Relaxed structures from a DFT study of these cases:
- the reaction Ru(PhEt)(Et-chd) → Ru(PhEt)* + Et-chd (Ru(PhEt)(Et-chd) = (1-ethyl-1,4-cyclohexadiene)(ethylbenzene)ruthenium) on amorphous Si3N4 with 4.3 NH2 and 4.3 NH per nm²
- the reaction N-H* + Ru(PhEt)(Et-chd) → N-Ru(Et-chd)(PhEt·H)* (Ru(PhEt)(Et-chd) = (1-ethyl-1,4-cyclohexadiene)(ethylbenzene)ruthenium) on amorphous Si3N4 with 4.3 NH2 and 4.3 NH per nm²
- the reaction N-H* + Ru(PhEt)(Et-chd) → N-Ru(PhEt)(Et-chd·H)* (Ru(PhEt)(Et-chd) = (1-ethyl-1,4-cyclohexadiene)(ethylbenzene)ruthenium) on amorphous Si3N4 with 4.3 NH2 and 4.3 NH per nm²
- (1-ethyl-1,4-cyclohexadiene)(ethylbenzene)ruthenium adsorbed on amorphous Si3N4 with 4.3 NH2 and 4.3 NH per nm²

They can include metastable forms and reference structures, such as a clean host or a free molecule. Learned potentials proposed many of the starting structures, and made any amorphous part.

A slab (H28N46Si31), relaxed in r2SCAN+rVV10 with the first 39 atoms held:
105
Lattice="10.7284 0 0 0.5929 10.8538 0 0 0 32.5" pbc="T T F"
H 2.188 4.547 6
H 5.754 2.33 6.18
H 10.494 4.26 6.169
H 3.997 7.335 6.398
H 6.981 8.052 6.418
H 3.483 2.948 6.589
H 6.258 10.457 6.727
H 5.228 4.858 6.786
Si 1.007 4.578 6.898
H 1.956 8.568 7.009
H 10.335 1.802 7.178
N 3.734 6.919 7.282
Si 5.192 1.868 7.478
N 3.711 2.662 7.536
N 8.811 6.255 7.483
H 2.967 10.382 7.474
N 5.474 0.144 7.553
H 8.732 0.884 7.606
H 11.187 8.916 7.608
N 0.959 6.191 7.706
Si 7.428 7.49 7.714
N 8.138 0.096 7.828
Si 4.791 5.75 7.882
Si 2.231 7.385 7.867
N 10.335 8.554 8.019
N 1.193 3.546 8.276
Si 10.277 6.88 8.401
N 3.258 10.443 8.433
Si 10.619 2.415 8.501
N 6.178 6.616 8.522
Si 6.696 0.455 8.708
N 6.376 2.136 8.84
Si 2.89 3.427 8.774
Si 9.291 9.658 8.783
Si 8.696 4.95 8.914
N 7.897 8.588 8.904
N 9.094 3.269 8.985
N 3.942 4.813 9.137
N 2.371 7.853 9.543
Si 2.256 0.797 9.613
N 0.537 1.142 9.565
Si 3.473 9.263 9.64
Si 7.495 3.03 9.847
N 9.789 5.979 9.785
N 7.28 4.749 9.906
N 3.078 2.261 9.994
N 4.974 8.64 9.989
Si 6.623 8.931 10.008
Si 6.404 6.203 10.217
N 7.104 10.533 10.341
N 9.654 10.521 10.304
Si 3.922 5.075 10.825
N 3.399 10.566 10.812
Si 10.532 0.265 10.906
Si 2.002 7.067 11.113
N 6.937 7.64 11.146
N 4.995 6.273 11.226
N 2.307 5.333 11.293
Si 10.042 5.753 11.439
N 7.782 2.452 11.466
Si 8.437 10.295 11.485
Si 3.646 2.439 11.622
N 4.644 3.773 11.603
Si 4.782 7.946 11.629
N 0.958 9.668 11.613
N 10.507 4.11 11.77
N 0.411 7.034 11.761
N 3.078 8.013 12.141
N 4.72 1.246 12.237
N 10.477 1.35 12.283
Si 9.44 2.766 12.265
N 8.968 8.816 12.309
Si 4.326 10.699 12.285
Si 1.422 4.235 12.365
Si 10.641 8.549 12.41
Si 6.434 1.735 12.534
H 5.092 4.008 12.484
N 8.76 6.047 12.536
N 2.207 2.696 12.57
Si 7.892 7.496 12.563
N 5.224 9.283 12.692
Si 2.133 9.346 12.845
H 6.188 9.575 12.83
N 7.272 0.271 12.86
H 8.408 5.256 13.063
Si 1.281 1.396 13.28
N 2.907 10.812 13.331
H 8.186 10.839 13.772
N 6.234 2.796 13.85
N 9.062 3.249 13.897
N 0.847 8.782 13.874
N 1.277 4.826 13.996
N 6.973 7.42 14
H 0.971 5.789 14.069
H 6.998 3.363 14.189
H 6.221 8.047 14.237
H 9.829 3.802 14.273
H 8.859 2.497 14.543
H 5.476 2.661 14.499
H 2.105 4.701 14.565
H 0.954 8.102 14.612
H 7.396 7 14.811
N 0.993 1.728 14.928
H 0.572 2.59 15.231
H 0.782 0.954 15.538

A slab (C8H38N46RuSi31, net moment 2 μB), relaxed in r2SCAN+rVV10 with the first 39 atoms held:
124
Lattice="10.7284 0 0 0.5929 10.8538 0 0 0 32.5" pbc="T T F"
H 2.188 4.547 6
H 5.754 2.33 6.18
H 10.494 4.26 6.169
H 3.997 7.335 6.398
H 6.981 8.052 6.418
H 3.483 2.948 6.589
H 6.258 10.457 6.727
H 5.228 4.858 6.786
Si 1.007 4.578 6.898
H 1.956 8.568 7.009
H 10.335 1.802 7.178
N 3.734 6.919 7.282
Si 5.192 1.868 7.478
N 3.711 2.662 7.536
N 8.811 6.255 7.483
H 2.967 10.382 7.474
N 5.474 0.144 7.553
H 8.732 0.884 7.606
H 11.187 8.916 7.608
N 0.959 6.191 7.706
Si 7.428 7.49 7.714
N 8.138 0.096 7.828
Si 4.791 5.75 7.882
Si 2.231 7.385 7.867
N 10.335 8.554 8.019
N 1.193 3.546 8.276
Si 10.277 6.88 8.401
N 3.258 10.443 8.433
Si 10.619 2.415 8.501
N 6.178 6.616 8.522
Si 6.696 0.455 8.708
N 6.376 2.136 8.84
Si 2.89 3.427 8.774
Si 9.291 9.658 8.783
Si 8.696 4.95 8.914
N 7.897 8.588 8.904
N 9.094 3.269 8.985
N 3.942 4.813 9.137
N 2.371 7.853 9.543
Si 2.26 0.794 9.617
N 0.539 1.141 9.567
Si 3.485 9.262 9.632
Si 7.495 3.03 9.841
N 9.805 5.958 9.787
N 7.275 4.742 9.893
N 3.082 2.261 9.994
N 4.978 8.628 10.005
Si 6.637 8.917 10.04
Si 6.424 6.202 10.215
N 7.101 10.53 10.342
N 9.643 10.52 10.317
Si 3.926 5.098 10.82
N 3.42 10.56 10.81
Si 10.523 0.267 10.904
Si 1.963 7.078 11.1
N 7.038 7.588 11.096
N 5.01 6.289 11.241
N 2.3 5.351 11.271
Si 10.034 5.746 11.449
N 7.785 2.461 11.461
Si 8.42 10.334 11.512
Si 3.666 2.449 11.613
N 4.65 3.796 11.6
Si 4.696 7.945 11.624
N 0.958 9.681 11.618
N 10.524 4.11 11.832
N 11.111 7.052 11.762
N 3.028 7.999 12.139
N 4.736 1.265 12.234
N 10.484 1.358 12.278
Si 9.419 2.765 12.285
Si 1.461 4.247 12.344
Si 4.369 10.706 12.268
Si 10.632 8.574 12.429
N 8.955 8.858 12.375
H 4.988 4.087 12.513
N 8.741 6.029 12.527
Si 7.911 7.504 12.546
Si 6.44 1.774 12.553
N 2.232 2.708 12.567
N 5.253 9.279 12.595
Si 2.137 9.367 12.847
N 7.376 0.386 12.893
Si 1.275 1.415 13.227
H 8.571 5.306 13.219
N 2.93 10.838 13.32
H 5.77 9.13 13.456
H 7.879 10.689 13.735
N 6.201 2.79 13.908
N 8.982 3.209 13.905
N 1.51 5.015 13.948
H 1.069 5.932 13.897
N 0.856 8.801 13.881
N 6.991 7.606 14.011
H 6.793 3.587 14.082
H 6.237 6.93 14.12
H 5.264 2.943 14.259
H 8.392 2.538 14.385
H 9.831 3.283 14.46
H 0.982 4.46 14.617
H 0.987 8.13 14.624
N 0.826 1.949 14.814
H 7.548 7.602 14.856
Ru 3.424 5.336 15.032
H 0.186 1.333 15.301
H 1.637 2.1 15.405
H 6.302 5.358 15.843
H 5.152 7.601 15.925
H 2.973 8.821 16.04
C 5.276 5.438 16.187
C 4.63 6.704 16.242
H 5.064 3.303 16.557
C 4.576 4.27 16.596
C 3.296 6.824 16.728
H 1.574 8.083 16.809
C 2.663 8.178 16.871
C 3.252 4.382 17.089
C 2.628 5.65 17.158
H 2.717 3.496 17.413
H 1.604 5.726 17.509
C 3.033 8.847 18.197
H 4.114 8.976 18.276
H 2.566 9.829 18.286
H 2.71 8.236 19.043

A slab (H28N46Si31), relaxed in r2SCAN+rVV10 with the first 39 atoms held:
105
Lattice="10.7284 0 0 0.5929 10.8538 0 0 0 32.5" pbc="T T F"
H 2.188 4.547 6
H 5.754 2.33 6.18
H 10.494 4.261 6.169
H 3.997 7.335 6.398
H 6.981 8.052 6.418
H 3.483 2.948 6.589
H 6.258 10.457 6.727
H 5.228 4.859 6.786
Si 1.007 4.577 6.898
H 1.956 8.568 7.009
H 10.335 1.802 7.179
N 3.734 6.919 7.282
Si 5.192 1.868 7.478
N 3.711 2.662 7.536
N 8.811 6.255 7.483
H 2.967 10.382 7.474
N 5.474 0.144 7.553
H 8.732 0.884 7.606
H 11.187 8.916 7.608
N 0.959 6.191 7.706
Si 7.428 7.49 7.714
N 8.138 0.096 7.828
Si 4.791 5.75 7.882
Si 2.231 7.385 7.867
N 10.335 8.554 8.019
N 1.193 3.546 8.275
Si 10.277 6.88 8.401
N 3.258 10.443 8.433
Si 10.619 2.415 8.501
N 6.178 6.616 8.522
Si 6.697 0.455 8.707
N 6.376 2.136 8.839
Si 2.889 3.427 8.774
Si 9.291 9.658 8.783
Si 8.696 4.95 8.914
N 7.897 8.588 8.904
N 9.094 3.269 8.985
N 3.942 4.813 9.137
N 2.371 7.853 9.543
Si 2.262 0.795 9.617
N 0.54 1.137 9.561
Si 3.485 9.262 9.629
Si 7.499 3.027 9.839
N 9.797 5.968 9.783
N 7.277 4.74 9.897
N 3.079 2.261 9.998
N 4.979 8.625 9.999
Si 6.638 8.918 10.039
Si 6.423 6.198 10.215
N 7.103 10.531 10.344
N 9.648 10.523 10.317
Si 3.923 5.091 10.825
N 3.428 10.559 10.808
Si 10.532 0.269 10.905
Si 1.964 7.063 11.103
N 7.035 7.588 11.097
N 5.012 6.282 11.249
N 2.298 5.338 11.285
Si 10.029 5.745 11.439
N 7.795 2.452 11.458
Si 8.427 10.34 11.509
Si 3.656 2.449 11.623
N 4.643 3.788 11.595
Si 4.701 7.943 11.613
N 0.962 9.673 11.608
N 10.511 4.111 11.788
N 11.108 7.046 11.761
N 3.034 7.986 12.145
N 4.74 1.268 12.247
N 10.505 1.355 12.278
Si 9.448 2.757 12.272
Si 4.375 10.703 12.267
Si 1.428 4.239 12.369
Si 10.634 8.571 12.421
N 8.957 8.86 12.372
Si 6.455 1.771 12.543
H 5.112 4.004 12.471
N 8.733 6.029 12.518
Si 7.915 7.511 12.541
N 2.224 2.708 12.579
N 5.264 9.275 12.584
Si 2.141 9.359 12.834
N 7.39 0.387 12.901
H 8.516 5.302 13.188
Si 1.306 1.398 13.276
N 2.941 10.812 13.318
H 5.746 9.113 13.462
H 7.862 10.669 13.724
N 6.212 2.89 13.819
N 9.064 3.216 13.911
N 0.857 8.803 13.875
N 1.296 4.839 14
N 7.031 7.625 14.035
H 0.981 5.8 14.071
H 7.021 3.356 14.208
H 6.404 6.857 14.248
H 9.84 3.743 14.302
H 8.871 2.431 14.523
H 5.48 2.7 14.486
H 2.137 4.73 14.554
H 0.968 8.124 14.614
H 7.624 7.78 14.84
N 1.022 1.736 14.925
H 0.664 2.633 15.21
H 0.689 0.985 15.511

A slab (C16H50N46RuSi31), relaxed in r2SCAN+rVV10 with the first 39 atoms held:
144
Lattice="10.7284 0 0 0.5929 10.8538 0 0 0 32.5" pbc="T T F"
H 2.188 4.547 6
H 5.754 2.33 6.18
H 10.494 4.26 6.169
H 3.997 7.335 6.398
H 6.981 8.052 6.418
H 3.483 2.948 6.589
H 6.258 10.457 6.727
H 5.228 4.858 6.786
Si 1.007 4.578 6.898
H 1.956 8.568 7.009
H 10.335 1.802 7.178
N 3.734 6.919 7.282
Si 5.192 1.868 7.478
N 3.711 2.662 7.536
N 8.811 6.255 7.483
H 2.967 10.382 7.474
N 5.474 0.144 7.553
H 8.732 0.884 7.606
H 11.187 8.916 7.608
N 0.959 6.191 7.706
Si 7.428 7.49 7.714
N 8.138 0.096 7.828
Si 4.791 5.75 7.882
Si 2.231 7.385 7.867
N 10.335 8.554 8.019
N 1.193 3.546 8.276
Si 10.277 6.88 8.401
N 3.258 10.443 8.433
Si 10.619 2.415 8.501
N 6.178 6.616 8.522
Si 6.696 0.455 8.708
N 6.376 2.136 8.84
Si 2.89 3.427 8.774
Si 9.291 9.658 8.783
Si 8.696 4.95 8.914
N 7.897 8.588 8.904
N 9.094 3.269 8.985
N 3.942 4.813 9.137
N 2.371 7.853 9.543
Si 2.252 0.797 9.606
N 0.535 1.142 9.559
Si 3.473 9.261 9.639
Si 7.494 3.033 9.844
N 9.784 5.982 9.787
N 7.282 4.753 9.91
N 3.071 2.263 9.995
N 4.977 8.645 9.98
Si 6.626 8.933 10.014
Si 6.414 6.212 10.227
N 7.109 10.536 10.339
N 9.658 10.516 10.298
Si 3.929 5.071 10.825
N 3.382 10.566 10.809
Si 10.532 0.259 10.894
Si 2.013 7.061 11.113
N 4.998 6.269 11.227
N 6.913 7.661 11.185
N 2.314 5.326 11.296
Si 10.023 5.768 11.447
N 7.78 2.456 11.463
Si 8.446 10.267 11.479
Si 3.637 2.444 11.62
N 4.647 3.769 11.607
Si 4.814 7.951 11.624
N 0.966 9.669 11.608
N 10.491 4.121 11.785
N 0.423 7.025 11.757
N 3.094 8.009 12.138
N 4.708 1.247 12.219
N 10.467 1.349 12.266
Si 9.431 2.765 12.261
N 8.99 8.799 12.29
Si 4.31 10.711 12.271
Si 1.414 4.241 12.364
Si 10.654 8.539 12.396
Si 6.426 1.706 12.502
H 5.101 3.994 12.487
N 2.198 2.699 12.574
N 8.752 6.068 12.556
Si 7.863 7.519 12.66
N 5.21 9.313 12.674
N 7.252 0.24 12.84
Si 2.144 9.344 12.835
H 6.171 9.607 12.828
H 8.397 5.27 13.064
Si 1.249 1.391 13.263
N 2.899 10.825 13.334
H 7.658 0.062 13.745
N 6.243 2.726 13.849
N 9.078 3.175 13.923
N 0.869 8.764 13.862
N 1.278 4.848 13.999
H 0.892 5.786 14.037
H 5.137 5.828 13.979
H 6.133 8.153 13.982
N 6.957 7.578 14.062
H 7.066 3.164 14.238
H 9.807 3.797 14.266
H 9.076 2.368 14.54
H 5.496 2.563 14.504
H 2.158 4.856 14.503
H 1.004 8.066 14.579
H 8.986 9.401 14.659
H 7.319 4.962 14.757
N 0.815 1.682 14.906
C 5.164 5.595 15.042
H 0.771 2.655 15.182
H 4.452 4.774 15.238
H 1.405 1.171 15.547
C 6.571 5.257 15.477
H 4.306 7.647 15.496
H 9.928 7.315 15.562
H 6.836 10.183 15.627
C 8.916 9.322 15.74
C 4.902 6.825 15.88
C 9.217 7.899 16.136
Ru 7.027 7.297 16.21
C 7.493 9.526 16.189
H 9.623 10.052 16.168
H 7.4 2.432 16.466
H 8.861 4.473 16.625
C 6.833 5.1 16.831
C 5.19 6.697 17.246
C 8.027 4.332 17.319
C 7.699 2.84 17.435
C 8.887 7.466 17.422
C 7.088 9.109 17.452
H 4.881 4.564 17.687
H 8.565 2.276 17.786
C 5.654 5.348 17.751
H 9.34 6.574 17.84
H 6.157 9.462 17.885
H 4.831 7.436 17.954
H 6.879 2.669 18.136
C 7.811 8.071 18.136
H 8.347 4.701 18.299
H 5.979 5.406 18.792
C 7.503 7.707 19.556
H 7.79 6.667 19.738
H 6.425 7.777 19.732
H 9.321 8.545 20.398
H 7.96 9.663 20.381
C 8.241 8.62 20.537
H 8.011 8.356 21.571

A slab (C8H38N46RuSi31), relaxed in r2SCAN+rVV10 with the first 39 atoms held:
124
Lattice="10.7284 0 0 0.5929 10.8538 0 0 0 32.5" pbc="T T F"
H 2.188 4.547 6
H 5.754 2.33 6.18
H 10.494 4.261 6.169
H 3.997 7.335 6.398
H 6.981 8.052 6.418
H 3.483 2.948 6.589
H 6.258 10.457 6.727
H 5.228 4.859 6.786
Si 1.007 4.577 6.898
H 1.956 8.568 7.009
H 10.335 1.802 7.179
N 3.734 6.919 7.282
Si 5.192 1.868 7.478
N 3.711 2.662 7.536
N 8.811 6.255 7.483
H 2.967 10.382 7.474
N 5.474 0.144 7.553
H 8.732 0.884 7.606
H 11.187 8.916 7.608
N 0.959 6.191 7.706
Si 7.428 7.49 7.714
N 8.138 0.096 7.828
Si 4.791 5.75 7.882
Si 2.231 7.385 7.867
N 10.335 8.554 8.019
N 1.193 3.546 8.275
Si 10.277 6.88 8.401
N 3.258 10.443 8.433
Si 10.619 2.415 8.501
N 6.178 6.616 8.522
Si 6.697 0.455 8.707
N 6.376 2.136 8.839
Si 2.889 3.427 8.774
Si 9.291 9.658 8.783
Si 8.696 4.95 8.914
N 7.897 8.588 8.904
N 9.094 3.269 8.985
N 3.942 4.813 9.137
N 2.371 7.853 9.543
Si 2.256 0.796 9.612
N 0.537 1.142 9.563
Si 3.47 9.261 9.639
Si 7.493 3.031 9.848
N 9.79 5.977 9.786
N 7.279 4.75 9.904
N 3.077 2.26 9.993
N 4.973 8.643 9.988
Si 6.623 8.931 10.007
Si 6.405 6.202 10.218
N 7.105 10.532 10.338
N 9.654 10.523 10.303
Si 3.918 5.081 10.824
N 3.387 10.561 10.817
Si 10.531 0.266 10.902
Si 1.999 7.071 11.113
N 6.935 7.641 11.147
N 4.995 6.275 11.224
N 2.304 5.34 11.289
Si 10.04 5.762 11.443
N 7.779 2.463 11.473
Si 8.435 10.3 11.484
Si 3.654 2.442 11.616
N 4.644 3.782 11.605
Si 4.784 7.946 11.628
N 0.965 9.673 11.61
N 10.506 4.122 11.793
N 0.409 7.045 11.757
N 3.08 8.009 12.144
N 4.74 1.247 12.193
N 10.476 1.361 12.273
Si 9.43 2.779 12.271
N 8.964 8.821 12.305
Si 4.355 10.706 12.259
Si 1.425 4.252 12.37
Si 10.637 8.559 12.408
Si 6.436 1.743 12.54
H 5.068 4.025 12.494
N 8.755 6.052 12.534
N 2.211 2.717 12.559
Si 7.891 7.5 12.565
N 5.228 9.286 12.684
Si 2.136 9.338 12.849
N 7.282 0.281 12.859
H 6.19 9.567 12.85
H 8.45 5.265 13.098
Si 1.285 1.425 13.238
N 2.925 10.833 13.309
H 8.182 10.838 13.772
N 6.188 2.741 13.893
N 9.033 3.264 13.891
N 0.836 8.809 13.866
N 1.318 4.822 14.011
N 6.976 7.425 14.006
H 0.943 5.758 14.121
H 6.821 3.452 14.219
H 6.249 8.078 14.25
H 9.823 3.709 14.347
H 5.347 2.611 14.441
H 8.615 2.584 14.512
H 2.192 4.774 14.523
H 0.914 8.215 14.677
H 7.429 7.052 14.826
N 0.862 1.639 14.919
H 10.699 1.259 15.222
H 0.934 2.602 15.23
H 2.853 7.386 15.309
H 6.155 10.814 15.28
Ru 2.627 0.446 15.414
H 4.76 8.791 15.501
C 5.289 10.844 15.934
C 4.493 9.662 16.087
C 2.987 7.129 16.365
H 4.023 6.806 16.486
C 4.365 1.172 16.637
H 5.008 2.046 16.62
H 2.348 6.274 16.595
C 3.382 9.584 16.968
C 2.658 8.301 17.282
H 1.58 8.497 17.265
C 3.162 1.159 17.388
C 2.978 10.817 17.535
H 2.816 2.068 17.867
H 1.479 0.004 18.133
H 2.886 8.004 18.315

A slab (C8H38N46RuSi31), relaxed in r2SCAN+rVV10 with the first 39 atoms held:
124
Lattice="10.7284 0 0 0.5929 10.8538 0 0 0 32.5" pbc="T T F"
H 2.188 4.547 6
H 5.754 2.33 6.18
H 10.494 4.26 6.169
H 3.997 7.335 6.398
H 6.981 8.052 6.418
H 3.483 2.948 6.589
H 6.258 10.457 6.727
H 5.228 4.858 6.786
Si 1.007 4.578 6.898
H 1.956 8.568 7.009
H 10.335 1.802 7.178
N 3.734 6.919 7.282
Si 5.192 1.868 7.478
N 3.711 2.662 7.536
N 8.811 6.255 7.483
H 2.967 10.382 7.474
N 5.474 0.144 7.553
H 8.732 0.884 7.606
H 11.187 8.916 7.608
N 0.959 6.191 7.706
Si 7.428 7.49 7.714
N 8.138 0.096 7.828
Si 4.791 5.75 7.882
Si 2.231 7.385 7.867
N 10.335 8.554 8.019
N 1.193 3.546 8.275
Si 10.277 6.88 8.401
N 3.258 10.443 8.433
Si 10.619 2.415 8.501
N 6.178 6.616 8.522
Si 6.696 0.455 8.708
N 6.376 2.136 8.839
Si 2.89 3.427 8.774
Si 9.291 9.658 8.783
Si 8.696 4.95 8.914
N 7.897 8.588 8.904
N 9.094 3.269 8.985
N 3.942 4.813 9.137
N 2.371 7.853 9.543
Si 2.261 0.795 9.615
N 0.54 1.136 9.558
Si 3.482 9.26 9.629
Si 7.497 3.029 9.841
N 9.798 5.967 9.784
N 7.275 4.74 9.892
N 3.077 2.261 9.995
N 4.978 8.631 9.998
Si 6.639 8.917 10.04
Si 6.425 6.199 10.215
N 7.105 10.529 10.343
N 9.648 10.52 10.317
Si 3.919 5.098 10.824
N 3.414 10.557 10.813
Si 10.532 0.265 10.898
Si 1.959 7.067 11.103
N 7.037 7.589 11.097
N 5.013 6.286 11.244
N 2.294 5.345 11.278
Si 10.023 5.753 11.443
N 7.792 2.466 11.465
Si 8.426 10.339 11.509
Si 3.665 2.453 11.614
N 4.64 3.8 11.6
Si 4.703 7.944 11.612
N 0.968 9.675 11.607
N 10.508 4.122 11.809
N 11.103 7.053 11.761
N 3.037 7.98 12.147
N 4.761 1.27 12.197
Si 4.408 10.711 12.242
N 10.501 1.363 12.265
Si 9.439 2.769 12.277
Si 1.43 4.255 12.372
Si 10.631 8.578 12.427
N 8.953 8.864 12.377
H 5.092 4.012 12.485
N 8.719 6.027 12.514
Si 7.911 7.513 12.549
Si 6.457 1.777 12.552
N 2.225 2.723 12.564
N 5.272 9.278 12.574
Si 2.145 9.346 12.838
N 7.401 0.395 12.898
Si 1.305 1.419 13.219
H 8.547 5.315 13.213
N 2.96 10.83 13.292
H 5.735 9.117 13.462
H 7.881 10.68 13.725
N 6.156 2.841 13.855
N 9.055 3.207 13.916
N 0.853 8.828 13.87
N 1.336 4.832 14.013
N 7.028 7.629 14.038
H 0.981 5.775 14.124
H 6.896 3.362 14.297
H 6.454 6.838 14.302
H 9.845 3.662 14.363
H 8.722 2.457 14.51
H 5.372 2.611 14.456
H 2.207 4.756 14.528
H 0.941 8.247 14.69
H 7.573 7.915 14.84
N 0.931 1.61 14.918
H 10.778 1.216 15.235
H 0.998 2.57 15.238
H 6.206 10.66 15.327
Ru 2.684 0.387 15.4
H 4.737 8.662 15.422
C 5.315 10.688 15.949
C 4.475 9.53 16.024
H 2.643 7.583 16.134
C 4.405 0.996 16.693
H 5.068 1.853 16.721
C 3.336 9.451 16.871
C 2.591 8.165 17.063
H 1.533 8.384 17.246
C 3.187 0.985 17.421
C 2.965 10.662 17.499
H 2.858 1.882 17.933
H 4.194 7.074 18.039
H 2.047 10.703 18.079
C 3.143 7.316 18.212
H 2.59 6.379 18.317
H 3.081 7.858 19.157

A slab (C16H50N46RuSi31), relaxed in r2SCAN+rVV10 with the first 39 atoms held:
144
Lattice="10.7284 0 0 0.5929 10.8538 0 0 0 32.5" pbc="T T F"
H 2.188 4.547 6
H 5.754 2.33 6.18
H 10.494 4.261 6.169
H 3.997 7.335 6.398
H 6.981 8.052 6.418
H 3.483 2.948 6.589
H 6.258 10.457 6.727
H 5.228 4.859 6.786
Si 1.007 4.577 6.898
H 1.956 8.568 7.009
H 10.335 1.802 7.179
N 3.734 6.919 7.282
Si 5.192 1.868 7.478
N 3.711 2.662 7.536
N 8.811 6.255 7.483
H 2.967 10.382 7.474
N 5.474 0.144 7.553
H 8.732 0.884 7.606
H 11.187 8.916 7.608
N 0.959 6.191 7.706
Si 7.428 7.49 7.714
N 8.138 0.096 7.828
Si 4.791 5.75 7.882
Si 2.231 7.385 7.867
N 10.335 8.554 8.019
N 1.193 3.546 8.275
Si 10.277 6.88 8.401
N 3.258 10.443 8.433
Si 10.619 2.415 8.501
N 6.178 6.616 8.522
Si 6.697 0.455 8.707
N 6.376 2.136 8.839
Si 2.889 3.427 8.774
Si 9.291 9.658 8.783
Si 8.696 4.95 8.914
N 7.897 8.588 8.904
N 9.094 3.269 8.985
N 3.942 4.813 9.137
N 2.371 7.853 9.543
Si 2.257 0.793 9.618
N 0.535 1.138 9.569
Si 3.485 9.261 9.629
Si 7.503 3.026 9.838
N 9.801 5.965 9.782
N 7.277 4.739 9.897
N 3.071 2.261 9.997
N 4.978 8.625 9.996
Si 6.637 8.916 10.037
Si 6.423 6.198 10.214
N 7.101 10.529 10.343
N 9.644 10.516 10.322
Si 3.923 5.093 10.826
N 3.425 10.558 10.809
Si 10.526 0.263 10.909
Si 1.965 7.067 11.105
N 7.035 7.587 11.093
N 5.012 6.283 11.248
N 2.301 5.341 11.287
Si 10.037 5.744 11.437
N 7.81 2.449 11.452
Si 8.42 10.333 11.514
Si 3.662 2.447 11.614
N 4.638 3.79 11.593
Si 4.701 7.944 11.613
N 0.96 9.671 11.612
N 10.525 4.11 11.791
N 11.109 7.049 11.759
N 3.034 7.99 12.145
N 4.749 1.269 12.233
N 10.499 1.35 12.292
Si 9.449 2.765 12.274
Si 4.38 10.707 12.263
Si 1.439 4.241 12.372
Si 10.629 8.569 12.425
N 8.948 8.853 12.381
Si 6.465 1.781 12.543
H 5.125 3.988 12.466
N 8.743 6.026 12.516
Si 7.908 7.498 12.542
N 2.232 2.703 12.587
N 5.261 9.277 12.584
Si 2.138 9.359 12.842
N 7.385 0.386 12.901
H 8.525 5.293 13.181
Si 1.295 1.396 13.261
N 2.932 10.825 13.315
H 5.778 9.112 13.441
H 7.857 10.675 13.731
N 6.259 2.95 13.77
N 9.073 3.259 13.899
N 0.852 8.806 13.875
N 1.323 4.833 14.009
N 6.973 7.563 14.004
H 7.078 3.464 14.065
H 0.929 5.763 14.097
H 6.307 6.81 14.134
H 9.848 3.763 14.318
H 3.786 2.038 14.43
H 8.77 2.539 14.544
H 5.594 2.78 14.515
H 2.194 4.809 14.527
H 0.957 8.161 14.645
H 7.522 7.651 14.85
N 0.891 1.815 14.93
H 0.851 2.832 15.011
H 5.134 10.596 14.987
H 10.708 1.464 15.227
H 4.044 8.69 15.288
H 9.448 9.512 15.335
C 3.946 1.753 15.459
H 7.941 0.991 15.587
H 7.7 9.555 15.664
C 4.684 0.473 15.786
H 5.767 0.592 15.941
C 8.688 9.767 16.08
H 2.58 9.101 16.182
H 3.514 3.737 16.268
C 3.574 8.654 16.275
C 8.173 0.379 16.468
C 3.777 2.705 16.502
Ru 2.263 1.232 16.614
H 3.46 7.603 16.553
H 8.822 9.116 16.948
C 3.951 0.029 17.039
H 8.837 2.911 17.035
C 9.468 0.843 17.072
H 7.365 0.601 17.178
C 9.633 2.227 17.323
C 4.393 9.411 17.319
H 5.397 8.965 17.387
H 10.925 9.762 17.366
C 11.054 10.831 17.499
C 4.415 2.382 17.834
H 5.519 2.427 17.834
C 10.758 2.714 17.944
C 3.829 1.004 18.056
H 10.845 3.776 18.149
C 0.892 0.431 18.173
H 3.937 9.28 18.305
C 1.079 1.846 18.359
H 4.066 3.071 18.606
H 2.045 10.576 18.77
H 3.577 0.688 19.066
H 1.761 2.205 19.121
